Relaxed crystal structures

Sr3In5 (Cmcm), relaxed in r2SCAN:
{"group": "Cmcm", "cell": {"a": 4.982, "b": 12.01, "c": 16.768}, "sites": [["Sr", "4c", 0, 0.1345, 0.25], ["Sr", "8f", 0, 0.4118, 0.109], ["In", "4c", 0, 0.8442, 0.25], ["In", "8f", 0, 0.1161, 0.0334], ["In", "8f", 0, 0.2915, 0.6013]]}

CaIn3 (P63/mmc), no spin, relaxed in r2SCAN:
{"group": "P6_3/mmc", "cell": {"a": 6.756, "c": 5.243}, "sites": [["Ca", "2c", "1/3", "2/3", 0.25], ["In", "6h", 0.8409, 0.6818, 0.25]]}

Ba2SrIn3 (P-3m1), relaxed in r2SCAN:
{"group": "P-3m1", "cell": {"a": 5.936, "c": 7.283}, "sites": [["Sr", "1a", 0, 0, 0], ["Ba", "2d", "1/3", "2/3", 0.328], ["In", "1b", 0, 0, 0.5], ["In", "2d", "1/3", "2/3", 0.8379]]}

Sr2In (I4/mmm), relaxed in PBEsol:
{"group": "I4/mmm", "cell": {"a": 4.052, "c": 14.137}, "sites": [["In", "2a", 0, 0, 0], ["Sr", "4e", 0, 0, 0.3643]]}

Sr2In (I4/mmm), relaxed in r2SCAN:
{"group": "I4/mmm", "cell": {"a": 4.101, "c": 14.61}, "sites": [["In", "2a", 0, 0, 0], ["Sr", "4e", 0, 0, 0.3663]]}

Sr2In (I4/mmm), no spin, relaxed in r2SCAN:
{"group": "I4/mmm", "cell": {"a": 4.101, "c": 14.61}, "sites": [["In", "2a", 0, 0, 0], ["Sr", "4e", 0, 0, 0.3663]]}

Sr9In5 (P4/mmm), relaxed in PBEsol:
{"group": "P4/mmm", "cell": {"a": 4.038, "c": 32.417}, "sites": [["Sr", "1a", 0, 0, 0], ["In", "2h", 0.5, 0.5, 0.0623], ["Sr", "2g", 0, 0, 0.1207], ["Sr", "2h", 0.5, 0.5, 0.221], ["In", "2g", 0, 0, 0.2803], ["Sr", "2h", 0.5, 0.5, 0.3401], ["Sr", "2g", 0, 0, 0.4405], ["In", "1d", 0.5, 0.5, 0.5]]}

SrAcIn (I4mm), relaxed in PBEsol:
{"group": "I4mm", "cell": {"a": 3.992, "c": 14.239}, "sites": [["In", "2a", 0, 0, 0], ["Sr", "2a", 0, 0, 0.36], ["Ac", "2a", 0, 0, 0.6386]]}

Sr3In2 (I4/mmm), relaxed in r2SCAN:
{"group": "I4/mmm", "cell": {"a": 4.094, "c": 22.602}, "sites": [["Sr", "2a", 0, 0, 0], ["Sr", "4e", 0, 0, 0.1748], ["In", "4e", 0, 0, 0.409]]}
